Relaxed structures from a DFT study of these cases:
- an O vacancy with added S near the interface of amorphous SiO2 on amorphous InGaZnO4 (model 2)
- an O vacancy near the interface of amorphous SiO2 on amorphous InGaZnO4 (model 2)

They can include metastable forms and reference structures, such as a clean host or a free molecule. Learned potentials proposed many of the starting structures, and made any amorphous part.

A periodic cell (Ga20In20O149SSi35Zn20), relaxed in HSE06:
245
Lattice="11 0 0 0 11 0 0 0 26.7144" pbc="T T T"
In 8.351 5.688 0.042
O 6.957 1.406 0.128
In 0.004 9.045 0.061
O 3.55 9.048 0.117
Zn 9.014 1.152 0.196
O 7.229 3.898 0.529
Zn 10.719 3.511 0.617
O 6.724 6.866 0.715
Zn 5.885 0.093 0.921
O 6.829 9.437 0.89
O 9.752 10.559 0.97
Ga 2.562 10.519 1.076
Zn 2.69 7.562 1.212
O 9.791 7.872 1.334
O 9.506 2.395 1.739
Zn 2.351 2.578 1.722
O 3.988 6.254 1.698
O 4.239 0.024 1.779
O 1.481 9.175 1.788
O 0.993 4.065 2.029
O 9.067 5.339 2.037
O 1.639 0.856 2.111
Zn 10.735 6.545 2.307
In 8.524 9.252 2.258
Zn 10.558 0.759 2.415
In 7.922 3.439 2.592
In 5.75 6.669 2.573
O 1.517 6.831 2.922
O 3.524 3.347 2.975
In 2.875 5.27 3.197
O 6.619 2.047 3.394
O 7.478 7.665 3.416
Ga 4.577 10.277 3.463
O 8.939 10.848 3.526
O 6.779 5.094 3.621
Ga 1.658 8.584 3.611
O 3.557 8.767 3.698
In 0.115 3.619 3.849
Ga 8.509 6.006 3.777
O 6.373 10.226 3.753
Zn 4.822 2.42 4.018
Zn 1.929 0.775 4.163
O 0.204 1.639 4.223
Ga 7.37 0.697 4.432
O 9.181 4.073 4.358
O 4.464 6.283 4.405
O 10.082 6.747 4.362
O 3.856 0.639 4.474
O 0.936 10.003 4.58
Zn 10.084 0.13 5.132
O 1.589 4.647 5.067
Zn 6.898 8.714 5.084
Ga 5.766 5.186 5.31
Ga 3.742 7.741 5.442
O 1.813 7.795 5.522
O 4.593 3.695 5.599
O 8.632 1.387 5.654
O 5.03 9.053 5.954
Ga 2.81 3.642 6.124
In 0.203 6.412 6.082
O 6.682 6.778 6.077
O 8.305 9.616 6.08
O 6.162 1.004 6.239
O 2.481 1.821 6.35
In 9.038 3.297 6.407
O 7.065 4.27 6.377
Ga 1.107 9.478 6.429
In 4.289 0.121 6.508
O 0.012 10.969 6.876
O 9.559 5.336 7.025
O 4.026 6.694 7.016
Zn 6.167 2.75 7.239
O 10.955 2.997 7.231
Zn 7.851 0.447 7.288
Ga 7.778 5.856 7.275
O 2.692 9.906 7.259
Ga 0.939 1.449 7.352
O 10.844 8.354 7.402
Zn 5.616 7.786 7.455
Ga 9.031 8.876 7.555
O 2.719 4.166 7.906
O 1.115 6.213 8.047
O 8.052 2.341 8.15
O 8.22 7.433 8.335
Zn 0.646 4.343 8.374
Ga 3 6.082 8.367
O 4.432 0.61 8.597
O 8.326 10.148 8.764
Zn 3.337 2.493 8.874
O 5.371 3.113 8.961
O 7.118 5.352 8.98
O 1.643 1.442 9.056
O 5.399 8.715 9.05
Ga 0.59 7.797 9.203
In 3.545 9.702 9.156
O 2.538 7.737 9.556
O 4.126 5.745 9.845
Ga 8.656 6.137 9.847
Ga 8.547 2.704 9.874
Ga 5.661 4.691 9.88
O 0.416 9.543 10.019
Zn 9.757 10.565 10.04
O 9.909 1.488 10.139
O 10.27 7.045 10.23
In 7.019 8.968 10.258
In 5.354 1.349 10.357
Ga 0.638 1.92 10.497
O 9.032 4.379 10.542
S 0.93 4.144 10.699
O 3.748 2.562 10.858
O 3.391 10.498 11.042
O 7.295 2.046 11.12
Ga 3.642 7.078 11.17
O 7.806 7.157 11.168
O 6.019 10.589 11.286
O 8.661 9.738 11.529
Ga 2.968 3.91 11.713
O 5.944 4.734 11.723
In 1.491 10.045 11.717
O 5.214 7.873 11.903
O 0.894 1.062 12.082
Zn 10.111 4.683 12.195
In 9.594 7.961 12.243
O 3.123 5.666 12.343
O 2.602 8.212 12.303
In 7.496 0.31 12.523
Zn 6.972 3.378 12.645
In 6.601 6.449 12.743
In 4.32 9.652 12.737
O 10.669 6.351 12.936
Zn 1.402 6.972 13.203
O 0.24 9.097 13.278
O 2.699 3.373 13.452
O 6.204 1.877 13.565
O 8.189 4.626 13.587
O 10.362 3.324 13.747
O 8.078 7.565 13.828
O 2.4 10.491 13.789
O 8.861 0.567 13.933
In 1.045 2.056 13.868
O 5.606 10.494 14.11
In 3.481 5.056 14.347
O 5.312 6.185 14.454
Si 1.097 9.843 14.466
Si 9.196 3.954 14.703
Si 5.615 0.976 14.776
O 0.133 0.039 15.023
O 2.156 6.457 15.11
Si 9.499 10.877 15.202
O 4.157 1.484 15.265
Si 8.14 8.026 15.377
O 9.045 9.35 15.419
O 8.278 2.934 15.552
O 4.017 8.199 15.607
O 1.672 2.447 15.727
Si 5.303 7.221 15.733
O 1.423 8.875 15.71
O 9.905 4.879 15.848
O 6.583 8.161 15.839
Si 2.509 7.744 16.046
O 6.568 1.045 16.097
Si 3.183 2.381 16.162
O 3.908 3.949 16.19
O 8.752 7.047 16.482
O 9.147 0.658 16.566
Si 7.951 1.733 16.573
O 5.087 6.208 16.98
Si 9.409 5.739 17.127
Si 4.683 4.721 17.452
O 2.535 7.521 17.628
O 3.181 1.929 17.696
O 5.963 3.881 17.854
O 8.333 4.926 18.01
O 7.913 2.287 18.087
O 10.557 6.204 18.164
O 0.763 0.78 18.424
Si 7.411 3.736 18.565
O 3.673 4.798 18.678
Si 2.031 1.762 18.808
Si 2.583 7.913 19.193
O 1.419 3.182 19.272
O 9.882 9.772 19.261
O 3.001 9.448 19.45
Si 10.87 0.044 19.572
Si 10.866 6.552 19.722
O 1.146 7.524 19.79
O 2.9 1.07 19.989
O 3.663 7.036 19.991
O 7.331 3.789 20.165
Si 3.81 5.45 20.161
O 9.942 1.129 20.356
O 9.707 7.431 20.45
O 0.134 5.144 20.495
Si 2.57 10.588 20.527
Si 9.306 8.991 20.606
O 0.975 10.491 20.631
Si 1.269 3.996 20.662
O 5.264 5.25 20.756
O 2.657 4.752 21.038
O 7.717 9.054 20.959
Si 6.485 4.429 21.385
Si 9.41 0.589 21.796
O 0.993 2.876 21.79
O 9.835 9.98 21.835
O 7.792 0.536 21.903
O 3.213 10.447 21.97
O 7.37 5.452 22.224
Si 7.268 10.009 22.222
O 5.847 3.245 22.266
O 5.678 9.881 22.305
O 10.052 1.52 22.941
Si 4.42 10.593 23.005
Si 0.471 2.271 23.183
O 4.865 1.093 23.378
O 9.635 4.986 23.395
O 8.82 7.391 23.353
Si 8.271 5.866 23.494
Si 5.292 2.617 23.62
O 7.864 9.716 23.708
O 1.393 1.224 24.023
O 3.942 3.353 24.181
O 0.479 3.483 24.23
O 0.95 6.003 24.278
Si 8.888 8.643 24.376
O 3.924 9.89 24.356
Si 10.785 4.896 24.497
O 6.444 2.799 24.752
O 3.237 7.337 24.786
O 10.32 9.146 24.839
O 7.541 5.607 24.878
Si 2.07 6.377 25.381
O 5.607 8.298 25.445
Si 4.028 8.639 25.355
Si 1.212 1.275 25.648
Si 3.46 3.524 25.709
O 8.185 8.14 25.777
O 2.77 4.966 25.907
O 10.226 4.908 26.037
O 10.794 1.833 26.18
O 2.375 2.376 26.247
O 1.552 10.816 26.243
Si 6.349 2.867 26.37
Si 6.767 8.213 26.532
O 1.325 7.154 26.579
O 4.751 3.164 26.662

A periodic cell (Ga20In20O149SSi35Zn20), relaxed in HSE06:
245
Lattice="11 0 0 0 11 0 0 0 26.7144" pbc="T T T"
In 8.363 5.709 0.047
O 6.969 1.415 0.128
In 0.01 9.048 0.054
O 3.541 9.064 0.119
Zn 9.023 1.155 0.21
O 7.237 3.908 0.518
Zn 10.724 3.515 0.598
O 6.726 6.879 0.712
Zn 5.893 0.111 0.933
O 6.83 9.449 0.891
O 9.761 10.557 0.975
Ga 2.556 10.529 1.101
Zn 2.69 7.577 1.219
O 9.785 7.858 1.302
Zn 2.357 2.556 1.723
O 3.994 6.267 1.679
O 4.244 0.035 1.785
O 9.523 2.405 1.751
O 1.477 9.176 1.803
O 1.011 4.065 1.999
O 9.08 5.333 2.034
O 1.646 0.851 2.153
In 8.527 9.239 2.246
Zn 10.743 6.559 2.299
Zn 10.57 0.738 2.43
In 7.912 3.437 2.578
In 5.753 6.669 2.572
O 3.551 3.348 2.934
O 1.523 6.833 2.93
In 2.881 5.26 3.161
O 6.622 2.024 3.368
O 7.492 7.656 3.409
Ga 4.576 10.283 3.464
O 8.932 10.819 3.527
O 6.779 5.082 3.606
Ga 1.669 8.598 3.629
O 3.568 8.77 3.704
In 0.079 3.596 3.776
Ga 8.512 5.994 3.775
O 6.369 10.211 3.768
Zn 4.824 2.404 3.996
O 0.151 1.635 4.213
Zn 1.909 0.816 4.281
O 10.093 6.746 4.34
Ga 7.371 0.685 4.422
O 9.171 4.074 4.356
O 4.466 6.27 4.386
O 3.869 0.633 4.502
O 0.921 10.005 4.61
O 1.573 4.623 5.023
Zn 10.07 0.092 5.143
Zn 6.934 8.703 5.088
Ga 5.762 5.163 5.3
Ga 3.76 7.723 5.444
O 1.832 7.804 5.507
O 8.628 1.371 5.644
O 4.59 3.667 5.556
In 0.32 6.325 5.955
O 6.71 6.756 6.033
O 5.063 9.019 5.965
Ga 2.796 3.604 6.095
O 8.335 9.605 6.112
O 6.176 0.982 6.242
O 2.317 1.819 6.24
In 9.03 3.265 6.396
O 7.069 4.252 6.381
In 4.34 0.045 6.503
Ga 1.087 9.494 6.463
O 10.992 10.997 6.898
O 9.581 5.339 6.977
O 4.081 6.655 6.995
Zn 6.165 2.727 7.239
O 2.706 9.873 7.237
Zn 7.862 0.407 7.294
Ga 7.797 5.86 7.25
Ga 0.856 1.526 7.386
O 10.861 3.065 7.424
Zn 5.657 7.751 7.463
O 10.867 8.394 7.506
Ga 9.028 8.854 7.607
O 2.883 4.052 7.864
O 1.243 6.162 7.867
O 8.038 2.277 8.157
Ga 3.046 5.892 8.27
O 8.147 7.431 8.331
Zn 0.017 4.715 8.503
O 4.414 0.591 8.578
O 8.28 10.105 8.819
Zn 3.292 2.432 8.886
O 5.412 3.074 8.984
O 7.105 5.317 8.951
O 5.364 8.695 9.046
O 1.636 1.295 9.051
In 3.519 9.674 9.139
Ga 0.579 7.631 9.17
O 2.46 7.756 9.605
O 10.388 6.32 9.676
O 4.131 5.751 9.799
Ga 8.543 2.58 9.886
Ga 5.647 4.667 9.866
Ga 8.593 6.013 9.862
O 9.918 1.377 10.135
Zn 9.641 10.489 10.158
In 5.366 1.342 10.318
In 6.924 8.913 10.327
Ga 0.65 1.829 10.488
O 0.007 9.062 10.458
O 8.935 4.242 10.616
S 0.963 4.026 10.675
O 3.749 2.523 10.859
O 3.267 10.453 11.013
O 7.284 1.96 11.144
Ga 3.645 7.064 11.137
O 7.955 7.143 11.181
O 5.9 10.581 11.311
O 8.491 9.744 11.64
Ga 2.971 3.872 11.718
O 5.969 4.744 11.694
O 5.285 7.858 11.839
In 1.436 9.932 11.755
O 0.849 0.977 12.096
Zn 10.192 4.664 12.104
O 3.154 5.638 12.305
In 9.587 8.091 12.336
O 2.678 8.19 12.357
In 7.37 0.297 12.613
Zn 7.008 3.376 12.587
O 10.704 6.419 12.674
In 4.31 9.668 12.699
In 6.667 6.417 12.75
Zn 1.383 7.024 13.233
O 0.285 9.026 13.421
O 2.689 3.379 13.467
O 6.172 1.948 13.594
O 8.13 4.671 13.597
O 10.343 3.39 13.724
In 1.008 2.075 13.834
O 2.417 10.481 13.809
O 8.86 0.588 13.918
O 8.108 7.562 13.869
O 5.606 10.55 14.09
In 3.473 5.093 14.32
O 5.308 6.223 14.432
Si 1.135 9.873 14.547
Si 9.167 4.004 14.682
Si 5.586 1.03 14.79
O 0.133 0.07 15.027
O 2.14 6.511 15.098
Si 9.496 10.914 15.196
O 4.122 1.499 15.278
Si 8.143 8.059 15.41
O 9.038 9.387 15.414
O 8.288 2.961 15.543
O 4.025 8.213 15.633
O 1.626 2.464 15.703
Si 5.308 7.232 15.73
O 9.867 4.951 15.817
O 6.581 8.184 15.843
O 1.466 8.949 15.823
O 6.553 1.085 16.099
Si 3.136 2.416 16.145
Si 2.52 7.767 16.077
O 3.872 3.98 16.177
O 8.763 7.116 16.54
O 9.136 0.686 16.561
Si 7.945 1.766 16.565
O 5.105 6.204 16.965
Si 9.39 5.767 17.133
Si 4.665 4.73 17.445
O 2.557 7.477 17.648
O 3.14 1.969 17.68
O 5.933 3.872 17.852
O 8.291 4.954 17.984
O 7.913 2.316 18.079
O 10.55 6.178 18.178
O 0.741 0.79 18.416
Si 7.389 3.755 18.557
O 3.663 4.824 18.676
Si 2.006 1.775 18.801
Si 2.579 7.908 19.206
O 1.394 3.19 19.276
O 9.869 9.776 19.256
O 2.994 9.447 19.441
Si 10.856 0.048 19.567
Si 10.858 6.551 19.731
O 1.131 7.532 19.785
O 2.89 1.073 19.964
O 3.646 7.04 20.03
O 7.327 3.81 20.157
Si 3.804 5.452 20.171
O 9.933 1.134 20.356
O 9.695 7.434 20.446
O 0.133 5.154 20.518
Si 2.564 10.593 20.512
Si 9.296 8.995 20.602
O 0.968 10.495 20.618
Si 1.261 3.995 20.672
O 5.26 5.253 20.757
O 2.657 4.738 21.042
O 7.707 9.058 20.955
Si 6.483 4.436 21.386
Si 9.402 0.592 21.795
O 0.988 2.869 21.793
O 9.829 9.983 21.829
O 7.783 0.54 21.896
O 3.21 10.46 21.954
O 7.368 5.456 22.229
Si 7.258 10.014 22.218
O 5.849 3.245 22.26
O 5.669 9.881 22.303
O 10.044 1.519 22.942
Si 4.411 10.598 23
Si 0.464 2.267 23.187
O 8.816 7.4 23.35
O 4.862 1.095 23.372
O 9.64 4.998 23.388
Si 8.273 5.874 23.496
Si 5.293 2.619 23.615
O 7.86 9.726 23.702
O 1.386 1.22 24.025
O 3.945 3.356 24.179
O 0.475 3.484 24.228
O 0.959 6.004 24.277
O 3.906 9.894 24.346
Si 8.884 8.654 24.372
Si 10.789 4.903 24.492
O 6.449 2.798 24.744
O 3.24 7.341 24.793
O 10.318 9.155 24.834
O 7.551 5.614 24.883
Si 2.075 6.378 25.386
O 5.601 8.32 25.447
Si 4.02 8.652 25.358
Si 1.213 1.275 25.651
Si 3.465 3.524 25.709
O 8.178 8.156 25.771
O 2.772 4.965 25.907
O 10.229 4.917 26.03
O 10.794 1.835 26.178
O 2.38 2.372 26.243
O 1.547 10.821 26.26
Si 6.358 2.873 26.363
Si 6.763 8.227 26.531
O 1.327 7.157 26.581
O 4.759 3.164 26.655
